Relaxed structures: Ni on BeTe(001)

The contact is strained to fit the semiconductor's face, in one or more orientations, and the learned potential PET-MAD chose the terminations. DFT then relaxed each cell, with the semiconductor's middle held.

A periodic cell with two interfaces (Be32Ni80Te38), relaxed in r2SCAN:
150
Lattice="8.0047 0 0 0 8.0047 0 -2.3285 -2.1519 39.0944" pbc="T T T"
Te 0 2.001 0
Te 4.002 2.001 0
Te 0 6.003 0
Te 4.002 6.003 0
Be 2.001 2.001 1.415
Be 6.003 2.001 1.415
Be 2.001 6.004 1.415
Be 6.003 6.004 1.415
Te 2.001 0 2.83
Te 6.004 0 2.83
Te 2.001 4.002 2.83
Te 6.004 4.002 2.83
Be 0 0 4.245
Be 4.002 0 4.245
Be 0 4.002 4.245
Be 4.002 4.002 4.245
Te 3.991 6.002 5.645
Te 0.013 1.998 5.668
Te 4.013 2 5.654
Te -0.003 6.003 5.66
Be 6.015 1.938 7.072
Be 2.02 2.064 7.076
Be 5.982 5.931 7.05
Be 2 6.066 7.069
Te 6.136 -0.098 8.471
Te 2.034 0.073 8.51
Te 5.8 3.927 8.502
Te 2.065 4.084 8.515
Be -0.082 4.092 9.316
Be 4.11 -0.016 9.649
Te 6.256 1.146 11.701
Te 2.984 2.646 11.747
Te 4.479 5.892 11.669
Te 1.328 -0.526 11.857
Te -0.252 4.287 11.856
Ni 3.962 0.325 12.055
Ni 6.851 2.677 13.539
Ni 1.355 3.465 13.529
Ni 3.752 4.237 13.51
Ni 6.073 5.155 13.473
Ni -0.348 0.253 13.552
Ni 2.114 1.106 13.569
Ni 0.514 5.882 13.583
Ni 2.939 6.631 13.576
Be 5.359 -0.56 13.751
Be 4.533 1.934 13.766
Ni 1.317 -0.523 15.211
Ni 3.766 0.287 15.169
Ni 6.102 1.086 15.208
Ni 0.5 1.877 15.223
Ni 2.926 2.687 15.225
Ni 5.315 3.491 15.237
Ni -0.316 4.282 15.208
Ni 2.14 5.062 15.236
Ni 4.536 5.858 15.217
Ni 6.893 6.676 15.241
Ni 5.31 -0.521 16.878
Ni -0.277 0.274 16.882
Ni 2.115 1.084 16.869
Ni 4.521 1.871 16.879
Ni 6.919 2.686 16.89
Ni 1.294 3.479 16.881
Ni 3.716 4.269 16.904
Ni 6.13 5.086 16.91
Ni 0.53 5.874 16.885
Ni 2.916 6.676 16.875
Ni 1.318 -0.516 18.558
Ni 3.71 0.275 18.555
Ni 6.117 1.075 18.564
Ni 0.518 1.873 18.567
Ni 2.916 2.672 18.561
Ni 5.315 3.474 18.573
Ni -0.281 4.274 18.573
Ni 2.116 5.074 18.565
Ni 4.519 5.881 18.56
Ni -1.081 6.69 18.563
Ni 5.31 -0.525 20.251
Ni -0.282 0.273 20.261
Ni 2.126 1.08 20.262
Ni 4.514 1.874 20.266
Ni -1.081 2.668 20.263
Ni 1.319 3.477 20.271
Ni 3.704 4.282 20.257
Ni 6.123 5.076 20.25
Ni 0.521 5.881 20.257
Ni 2.913 6.681 20.251
Ni 1.321 -0.525 21.946
Ni 6.126 1.067 21.933
Ni 5.3 3.496 21.933
Ni -0.29 4.278 21.938
Ni 4.52 5.886 21.945
Ni -1.093 6.662 21.93
Ni 3.71 0.253 21.956
Ni 0.527 1.866 21.96
Ni 2.916 2.676 21.959
Ni 2.126 5.104 21.953
Ni 5.31 -0.535 23.617
Ni -0.289 0.243 23.593
Ni 4.532 1.855 23.592
Ni -1.089 2.682 23.588
Ni 1.328 3.488 23.634
Ni 3.718 4.283 23.621
Ni 6.116 5.079 23.617
Ni 0.523 5.875 23.611
Ni 2.104 1.128 23.667
Ni 2.904 6.689 23.657
Be 0.412 1.878 24.966
Be 3.013 2.744 25.024
Ni -0.251 4.315 25.248
Ni -1.091 -1.347 25.338
Ni 1.28 -0.504 25.294
Ni 3.713 0.355 25.336
Ni 6.152 1.015 25.261
Ni 5.333 3.398 25.262
Ni 2.078 5.045 25.349
Ni 4.52 5.863 25.326
Ni 1.863 1.592 26.569
Ni -0.737 2.566 26.797
Te 2.921 -1.27 27.045
Ni 3.646 3.992 26.983
Te 6.068 4.962 27.122
Te -0.225 0.173 27.186
Te 4.677 1.757 27.217
Te 1.335 3.715 27.743
Be 3.53 3.81 29.476
Be 0.007 3.859 29.911
Te 3.702 5.891 30.549
Te -0.385 1.73 30.627
Te 3.622 1.753 30.6
Te -0.321 6.01 30.588
Be 1.642 1.848 32.039
Be 5.619 1.87 32.035
Be 5.683 5.826 32.011
Be 1.697 5.853 31.999
Te 1.681 -0.16 33.439
Te 5.664 -0.159 33.431
Te 1.676 3.857 33.438
Te 5.67 3.853 33.446
Be -0.327 -0.151 34.849
Be 3.675 -0.151 34.849
Be -0.327 3.852 34.849
Be 3.675 3.852 34.849
Te -0.327 1.851 36.264
Te 3.675 1.851 36.264
Te -0.327 5.853 36.264
Te 3.675 5.853 36.264
Be 1.674 1.851 37.679
Be 5.676 1.851 37.679
Be 1.674 5.853 37.679
Be 5.676 5.853 37.679

A periodic cell with two interfaces (Be47Ni120Te54), relaxed in r2SCAN:
221
Lattice="8.0047 0 0 0 12.0071 0 0.0904 4.4482 36.8262" pbc="T T T"
Te 0 2.001 0
Te 4.002 2.001 0
Te 0 6.003 0
Te 4.002 6.003 0
Te 0 10.006 0
Te 4.002 10.006 0
Be 2.001 2.001 1.415
Be 6.003 2.001 1.415
Be 2.001 6.003 1.415
Be 6.003 6.003 1.415
Be 2.001 10.006 1.415
Be 6.003 10.006 1.415
Te 2.001 4.002 2.83
Te 6.003 4.002 2.83
Te 2.001 8.005 2.83
Te 6.003 8.005 2.83
Te 2.001 12.007 2.83
Te 6.003 12.007 2.83
Be 4.002 4.002 4.245
Be 8.005 4.002 4.245
Be 4.002 8.005 4.245
Be 8.005 8.005 4.245
Be 4.002 12.007 4.245
Be 8.005 12.007 4.245
Te 4.003 2.009 5.601
Te 7.976 2.007 5.608
Te 4.021 6.039 5.71
Te 7.982 6.014 5.672
Te 4.05 9.961 5.694
Te 7.992 9.99 5.659
Be 1.983 2.087 6.949
Be 5.988 2.013 7.024
Be 2.002 9.937 7.038
Be 1.973 5.978 7.083
Be 6.033 6 7.188
Be 6.057 9.992 7.188
Te 2.081 12.042 8.258
Te 2.059 3.966 8.439
Te 5.878 12.037 8.447
Te 5.841 3.969 8.47
Te 1.784 8.002 8.477
Te 6.208 8.006 8.835
Be 7.954 3.865 9.441
Be 8.021 12.098 9.371
Be 2.595 8.087 10.73
Ni 1.974 12.262 10.782
Ni 4.938 8.049 11.049
Te 7.894 1.96 11.065
Te 3.776 5.812 11.122
Te 3.804 10.334 11.094
Te 3.909 2.033 11.29
Te 7.981 5.547 11.329
Ni 7.549 8.003 11.276
Te 7.942 10.46 11.29
Ni 1.839 6.896 12.443
Ni 5.835 5.834 12.546
Ni 1.859 9.365 12.45
Ni 5.905 13.081 12.498
Ni 1.829 1.954 12.596
Ni 1.928 4.458 12.6
Ni 5.818 10.352 12.551
Be 5.93 3.34 12.929
Be 6.021 8.095 12.916
Be 1.941 11.688 12.927
Ni 3.822 8.102 13.392
Ni 3.768 3.274 13.578
Ni 7.699 4.5 13.63
Ni 7.735 11.7 13.562
Ni 3.743 12.868 13.645
Ni 7.708 2.12 13.676
Ni 3.711 5.702 13.674
Ni 7.741 6.917 13.673
Ni 7.744 9.275 13.66
Ni 3.698 10.489 13.663
Ni 1.609 8.098 14.637
Ni 5.559 2.097 14.742
Ni 1.548 3.282 14.693
Ni 5.547 4.524 14.719
Ni 1.566 5.692 14.713
Ni 5.545 6.908 14.741
Ni 5.559 9.292 14.742
Ni 1.561 10.487 14.737
Ni 5.563 11.698 14.661
Ni 1.554 12.884 14.751
Ni 3.385 2.096 15.77
Ni 7.388 3.304 15.777
Ni 3.388 4.487 15.765
Ni 7.388 5.707 15.781
Ni 3.397 6.904 15.755
Ni 7.408 8.1 15.773
Ni 3.399 9.28 15.752
Ni 7.392 10.501 15.761
Ni 3.4 11.693 15.771
Ni 7.389 12.889 15.755
Ni 5.22 3.297 16.841
Ni 1.214 4.493 16.84
Ni 1.23 6.899 16.81
Ni 1.231 9.287 16.84
Ni 5.226 10.505 16.842
Ni 5.224 12.892 16.847
Ni 1.217 2.097 16.853
Ni 5.22 5.698 16.87
Ni 5.224 8.099 16.857
Ni 1.221 11.693 16.852
Ni 3.06 3.296 17.901
Ni 7.056 4.497 17.919
Ni 3.056 5.699 17.899
Ni 7.066 6.899 17.917
Ni 3.068 8.096 17.903
Ni 7.064 9.302 17.904
Ni 3.059 10.491 17.91
Ni 7.062 11.697 17.903
Ni 3.059 12.898 17.904
Ni 7.056 14.099 17.911
Ni 0.888 3.295 18.979
Ni 4.894 4.495 18.992
Ni 0.894 5.703 18.974
Ni 4.9 6.899 18.991
Ni 0.903 8.102 18.965
Ni 4.901 9.302 18.983
Ni 0.897 10.495 18.982
Ni 4.897 11.698 18.978
Ni 0.894 12.892 18.969
Ni 4.9 14.101 18.98
Ni 2.732 4.5 20.023
Ni 2.738 6.905 20.032
Ni 6.741 8.107 20.04
Ni 6.737 12.892 20.042
Ni 2.736 14.095 20.026
Ni 6.725 3.295 20.071
Ni 6.729 5.697 20.071
Ni 2.739 9.296 20.064
Ni 6.746 10.499 20.06
Ni 2.736 11.698 20.055
Ni 4.558 3.305 21.128
Ni 0.556 4.501 21.115
Ni 4.555 5.689 21.139
Ni 0.574 6.909 21.093
Ni 4.57 8.104 21.122
Ni 0.574 9.292 21.127
Ni 4.585 10.5 21.113
Ni 0.572 11.705 21.121
Ni 4.566 12.893 21.117
Ni 0.569 14.092 21.087
Ni 2.404 3.296 22.128
Ni 6.344 4.494 22.229
Ni 2.398 5.708 22.156
Ni 6.399 6.908 22.167
Ni 2.392 8.089 22.215
Ni 6.416 9.304 22.209
Ni 2.415 10.502 22.192
Ni 6.412 11.694 22.211
Ni 2.391 12.91 22.201
Ni 6.389 14.087 22.171
Ni 0.215 3.298 23.197
Ni 0.229 5.699 23.218
Ni 4.218 6.899 23.207
Ni 0.242 10.501 23.217
Ni 4.224 14.098 23.2
Ni 0.26 8.084 23.276
Ni 4.251 9.296 23.254
Ni 4.248 11.706 23.261
Ni 0.246 12.913 23.264
Ni 4.093 4.495 23.459
Be 1.901 4.494 23.938
Ni 6.047 8.103 24.288
Ni 2.068 9.254 24.346
Ni 2.052 11.761 24.349
Ni 6.046 12.907 24.309
Ni 2.124 14.312 24.345
Ni 6.052 3.265 24.392
Ni 6.063 5.692 24.383
Ni 2.145 6.66 24.486
Ni 6.169 10.504 24.465
Be 7.763 4.473 24.965
Te 7.944 6.941 25.618
Te 3.961 10.514 25.576
Te 7.989 14.048 25.607
Ni 2.99 4.55 25.8
Te 4.273 6.776 25.798
Te 0.316 10.487 25.768
Te 4.131 14.287 25.795
Be 5.43 4.475 26.112
Be 2.056 6.484 27.022
Be 6.103 10.488 27.034
Te 2.1 4.391 28.267
Te 6.047 4.456 28.396
Te 2.1 8.512 28.364
Te 6.101 8.485 28.371
Te 2.098 12.471 28.359
Te 6.096 12.473 28.37
Be 0.073 4.446 29.704
Be 0.123 12.435 29.744
Be 4.068 4.461 29.758
Be 0.104 8.465 29.763
Be 4.094 8.463 29.766
Be 4.065 12.436 29.751
Te 0.094 6.441 31.152
Te 4.088 6.456 31.177
Te 0.095 10.452 31.189
Te 4.091 10.452 31.189
Te 0.095 14.46 31.152
Te 4.083 14.455 31.171
Be 2.092 6.449 32.581
Be 6.094 6.449 32.581
Be 2.092 10.452 32.581
Be 6.094 10.452 32.581
Be 2.092 14.454 32.581
Be 6.094 14.454 32.581
Te 2.092 4.448 33.996
Te 6.094 4.448 33.996
Te 2.092 8.451 33.996
Te 6.094 8.451 33.996
Te 2.092 12.453 33.996
Te 6.094 12.453 33.996
Be 0.09 4.448 35.411
Be 4.093 4.448 35.411
Be 0.09 8.451 35.411
Be 4.093 8.451 35.411
Be 0.09 12.453 35.411
Be 4.093 12.453 35.411

A periodic cell with two interfaces (Be40Ni100Te40), relaxed in r2SCAN:
180
Lattice="4.0024 8.0047 0 -8.0047 4.0024 0 3.1267 0.9408 35.5228" pbc="T T T"
Te -4.002 2.001 0
Te 0 2.001 0
Te -4.002 6.003 0
Te 0 6.003 0
Te -4.002 10.006 0
Be -2.001 2.001 1.415
Be -6.004 6.003 1.415
Be -2.001 6.003 1.415
Be 2.001 6.003 1.415
Be -2.001 10.006 1.415
Te -6.003 4.002 2.83
Te -2.001 4.002 2.83
Te 2.001 4.002 2.83
Te -2.001 8.005 2.83
Te 2.001 8.005 2.83
Be -4.002 4.002 4.245
Be 0 4.002 4.245
Be -4.002 8.005 4.245
Be 0 8.005 4.245
Be 4.002 8.005 4.245
Te -4.013 5.977 5.649
Te -4.003 10.012 5.62
Te 0.015 2.02 5.657
Te 0.021 5.985 5.673
Te -0.014 10.021 5.689
Be -1.979 2.029 7.047
Be -2.003 5.933 7.01
Be -6.001 6.002 7.077
Be 2.038 6.005 7.059
Be -2.053 9.999 7.076
Te -2.103 7.926 8.363
Te 2.092 8.024 8.408
Te -6.214 3.99 8.514
Te -1.98 3.998 8.54
Te 2.281 4.012 8.462
Ni -0.054 8.734 9.456
Ni -3.779 7.621 10.275
Ni 3.833 8.214 10.304
Ni -3.039 2.555 10.506
Ni -3.449 5.016 10.47
Ni -0.9 5.226 10.48
Ni 1.561 5.576 10.506
Ni -1.601 10.304 10.47
Ni 1.724 3.031 10.606
Be -0.591 2.835 10.766
Be -1.36 7.721 10.783
Be 1.379 8.016 10.822
Be -3.996 9.939 10.815
Be -5.879 4.681 10.851
Ni -2.366 6.362 12.123
Ni 0.142 6.661 12.121
Ni -0.158 9.146 12.07
Ni 2.361 9.438 12.143
Ni 0.722 1.696 12.213
Ni -4.469 3.597 12.19
Ni -2.005 3.91 12.204
Ni 0.46 4.22 12.21
Ni 2.932 4.512 12.181
Ni -4.765 6.071 12.166
Ni 2.652 6.973 12.194
Ni -2.649 8.841 12.17
Ni -2.947 11.288 12.237
Ni -1.232 7.74 13.842
Ni -0.624 2.842 13.901
Ni 1.839 3.125 13.887
Ni -5.841 4.673 13.899
Ni -3.405 4.978 13.894
Ni -0.938 5.302 13.888
Ni 1.538 5.6 13.898
Ni -3.688 7.449 13.885
Ni 1.199 8.059 13.858
Ni 3.665 8.36 13.912
Ni -4.012 9.89 13.933
Ni -1.529 10.198 13.886
Ni 0.933 10.503 13.874
Ni 0.763 1.742 15.597
Ni -4.463 3.583 15.596
Ni -2.01 3.906 15.6
Ni 0.452 4.212 15.604
Ni 2.914 4.506 15.611
Ni -4.772 6.057 15.599
Ni -2.317 6.364 15.603
Ni 0.136 6.678 15.596
Ni 2.596 6.975 15.606
Ni -2.609 8.817 15.604
Ni -0.149 9.125 15.595
Ni 2.297 9.442 15.598
Ni -2.924 11.287 15.598
Ni -0.619 2.813 17.32
Ni 1.836 3.133 17.32
Ni -5.849 4.669 17.318
Ni -3.389 4.969 17.325
Ni -0.937 5.278 17.328
Ni 1.524 5.585 17.331
Ni 3.988 5.906 17.322
Ni -3.71 7.425 17.323
Ni -1.229 7.747 17.33
Ni 1.229 8.05 17.331
Ni 3.686 8.368 17.32
Ni -1.534 10.213 17.312
Ni 0.924 10.52 17.32
Ni 0.775 1.755 19.043
Ni 2.911 4.494 19.044
Ni -2.318 6.363 19.034
Ni 0.153 6.656 19.046
Ni 2.602 6.986 19.049
Ni -2.623 8.829 18.997
Ni -0.159 9.149 19.031
Ni -2.922 11.293 19.02
Ni -4.453 3.603 19.059
Ni -2.007 3.865 19.057
Ni 0.437 4.19 19.052
Ni -4.795 6.048 19.059
Ni 2.317 9.445 19.059
Ni -3.358 5.006 20.738
Ni 4.026 5.892 20.692
Ni -1.262 7.768 20.715
Ni -1.55 10.206 20.747
Ni -0.619 2.797 20.802
Ni 1.843 3.152 20.816
Ni -5.891 4.649 20.756
Ni -0.942 5.285 20.76
Ni 1.535 5.575 20.781
Ni -3.705 7.475 20.756
Ni 1.19 8.062 20.768
Ni 3.73 8.342 20.758
Ni 0.924 10.473 20.807
Be 2.605 6.965 22.025
Be 0.108 6.674 22.1
Be -2.631 8.823 22.174
Ni -4.751 6.004 22.392
Ni -0.444 11.658 22.38
Ni 0.776 1.707 22.496
Ni -2.041 3.994 22.488
Ni 0.472 4.218 22.455
Ni -2.282 6.451 22.503
Ni 2.297 9.228 22.52
Ni 3.071 4.774 22.642
Ni 5.095 7.091 22.605
Ni -0.307 9.065 22.587
Te -0.832 2.803 24.291
Ni -3.451 5.013 24.33
Te 3.262 6.87 24.297
Te -0.703 7.179 24.391
Ni -2.898 8.927 24.44
Te 3.049 3.1 24.504
Te -0.928 10.74 24.523
Ni 1.063 9.119 24.68
Be -2.787 6.934 25.811
Be 1.068 2.966 26.047
Te -2.882 4.823 26.957
Te 1.092 5.098 27.045
Te 5.131 8.845 27.045
Te -2.892 8.962 27.094
Te 1.165 8.979 27.142
Be -0.858 4.946 28.433
Be -4.886 4.959 28.413
Be -0.847 8.956 28.441
Be 3.052 4.943 28.457
Be 3.187 8.969 28.468
Te 3.129 2.939 29.868
Te -0.875 2.963 29.883
Te -0.892 6.945 29.867
Te 3.126 6.946 29.882
Te -0.875 10.963 29.869
Be 1.126 2.942 31.278
Be -2.877 6.944 31.278
Be 1.126 6.944 31.278
Be 5.128 6.944 31.278
Be 1.126 10.947 31.278
Te -2.877 4.943 32.693
Te 1.126 4.943 32.693
Te -2.877 8.945 32.693
Te 1.126 8.945 32.693
Te 5.128 8.945 32.693
Be -4.878 4.943 34.108
Be -0.876 4.943 34.108
Be 3.127 4.943 34.108
Be -0.876 8.945 34.108
Be 3.127 8.945 34.108

A periodic cell with two interfaces (Be40Ni102Te45), relaxed in r2SCAN:
187
Lattice="4.0024 8.0047 0 -8.0047 4.0024 0 1.8271 0.8425 38.1699" pbc="T T T"
Te -4.002 2.001 0
Te 0 2.001 0
Te -4.002 6.003 0
Te 0 6.003 0
Te -4.002 10.006 0
Be -2.001 2.001 1.415
Be -6.003 6.003 1.415
Be -2.001 6.003 1.415
Be 2.001 6.003 1.415
Be -2.001 10.006 1.415
Te -6.003 4.002 2.83
Te -2.001 4.002 2.83
Te 2.001 4.002 2.83
Te -2.001 8.005 2.83
Te 2.001 8.005 2.83
Be -4.002 4.002 4.245
Be 0 4.002 4.245
Be -4.002 8.005 4.245
Be 0 8.005 4.245
Be 4.002 8.005 4.245
Te -4.032 5.985 5.641
Te 0.019 6.009 5.638
Te 0.001 2 5.661
Te -3.973 10.023 5.65
Te 0.003 10.018 5.691
Be -2.009 5.972 6.994
Be 2.035 6.088 7.037
Be -1.979 2.067 7.091
Be -6.022 5.887 7.12
Be -1.995 10.014 7.137
Te 2.131 4.004 8.356
Te -2.109 7.955 8.425
Te -2.15 4.075 8.495
Te -6.133 3.986 8.625
Te 2.181 8.039 8.55
Be 0.015 7.661 9.162
Be 0.033 4.117 9.314
Ni 1.813 3.981 10.918
Te -4.678 5.722 11.131
Te 0.304 6.19 11.138
Te -0.331 2.456 11.168
Ni -6.846 4.332 11.16
Te -3.715 9.315 11.172
Be 2.933 7.45 11.535
Te -0.059 9.949 12.615
Ni 1.485 2.233 12.924
Ni 2.337 5.641 12.873
Ni -4.351 7.521 12.922
Ni 1.157 7.767 12.923
Ni -1.924 3.182 13.001
Ni 0.167 4.386 12.964
Ni -3.192 5.303 13.041
Ni 3.296 8.939 13.031
Ni -1.148 6.564 13.063
Ni -3.465 10.883 13.063
Be -5.511 4.214 13.167
Be -2.396 8.658 13.312
Ni -1.758 10.412 14.638
Ni -0.234 2.713 14.704
Ni -3.66 3.623 14.67
Ni 1.908 3.935 14.666
Ni -7.021 4.558 14.732
Ni -1.5 4.852 14.717
Ni -4.892 5.798 14.698
Ni 0.662 6.072 14.68
Ni -2.767 7.01 14.729
Ni 2.806 7.294 14.715
Ni -0.595 8.258 14.674
Ni -3.995 9.175 14.717
Ni 1.596 9.443 14.708
Ni 1.438 2.257 16.407
Ni -1.949 3.161 16.405
Ni -5.334 4.095 16.415
Ni 0.211 4.396 16.407
Ni -3.195 5.304 16.417
Ni 2.328 5.624 16.425
Ni -1.035 6.553 16.396
Ni -4.437 7.489 16.432
Ni 1.122 7.769 16.406
Ni -2.275 8.709 16.399
Ni 3.267 9.015 16.411
Ni -0.111 9.931 16.397
Ni -3.486 10.863 16.396
Ni -0.266 2.705 18.125
Ni -3.65 3.622 18.117
Ni -7.037 4.553 18.116
Ni -1.491 4.855 18.122
Ni -4.886 5.785 18.129
Ni 0.656 6.093 18.131
Ni -2.726 7.007 18.125
Ni 2.823 7.321 18.13
Ni -0.577 8.244 18.112
Ni -3.956 9.171 18.125
Ni 1.582 9.471 18.118
Ni -1.804 10.399 18.112
Ni 1.888 3.939 18.15
Ni -5.346 4.08 19.846
Ni -3.187 5.314 19.849
Ni -1.031 6.557 19.844
Ni 3.281 9.017 19.846
Ni -0.098 9.944 19.841
Ni 1.42 2.237 19.851
Ni -1.969 3.166 19.858
Ni 0.182 4.396 19.852
Ni 2.355 5.635 19.854
Ni -4.423 7.465 19.854
Ni 1.123 7.795 19.852
Ni -2.25 8.71 19.85
Ni -3.484 10.864 19.853
Ni 1.861 3.933 21.546
Ni -2.726 7.001 21.55
Ni -3.941 9.179 21.543
Ni 0.963 0.556 21.583
Ni -0.273 2.697 21.58
Ni -3.655 3.621 21.59
Ni -1.484 4.856 21.579
Ni -4.895 5.751 21.561
Ni 0.651 6.102 21.558
Ni 2.819 7.329 21.567
Ni -0.539 8.246 21.572
Ni 1.59 9.488 21.58
Ni -1.78 10.405 21.586
Ni 2.352 5.603 23.226
Ni -4.456 7.488 23.188
Ni -2.24 8.695 23.23
Ni 1.402 2.265 23.3
Ni -1.931 3.182 23.326
Ni -5.359 4.091 23.314
Ni 0.2 4.418 23.319
Ni -3.183 5.317 23.262
Ni -1.031 6.533 23.285
Ni 1.163 7.772 23.322
Ni 3.269 9.02 23.294
Ni -0.091 9.901 23.325
Ni -3.507 10.868 23.293
Be 0.693 6.06 24.738
Be -3.966 9.072 24.724
Be -0.263 2.789 24.813
Ni -2.856 7.091 24.849
Ni -4.862 5.819 24.95
Ni -1.79 10.316 24.942
Ni -3.676 3.639 25.006
Ni 1.953 4.043 25.009
Ni 2.876 7.074 25.045
Ni -1.412 4.952 25.134
Ni -0.579 8.131 25.073
Ni 4.846 8.659 25.084
Ni 1.68 9.543 25.078
Be -5.394 4.026 26.193
Te 1.276 7.735 26.725
Ni -4.125 7.941 26.828
Te -3.399 10.478 26.804
Te 1.647 2.409 26.884
Te -2.122 3.313 26.886
Te -1.828 6.816 26.99
Ni -3.877 5.256 27.151
Be -0.097 7.009 28.798
Te -4.195 8.245 29.632
Te 3.761 8.682 29.616
Te -0.098 4.82 29.66
Te -4.135 5.302 29.686
Te -0.21 9.151 29.733
Be -6.344 4.848 31.039
Be 1.813 4.783 31.122
Be -2.067 4.919 31.095
Be -2.163 8.807 31.095
Be 1.849 8.859 31.073
Te 1.805 2.806 32.534
Te -2.169 2.879 32.491
Te 1.842 6.828 32.499
Te -2.192 10.847 32.479
Te -2.154 6.861 32.554
Be -0.174 2.844 33.925
Be -4.176 6.846 33.925
Be -0.174 6.846 33.925
Be 3.828 6.846 33.925
Be -0.174 10.848 33.925
Te -4.176 4.845 35.34
Te -0.174 4.845 35.34
Te -4.176 8.847 35.34
Te -0.174 8.847 35.34
Te 3.828 8.847 35.34
Be -6.178 4.845 36.755
Be -2.175 4.845 36.755
Be 1.827 4.845 36.755
Be -2.175 8.847 36.755
Be 1.827 8.847 36.755
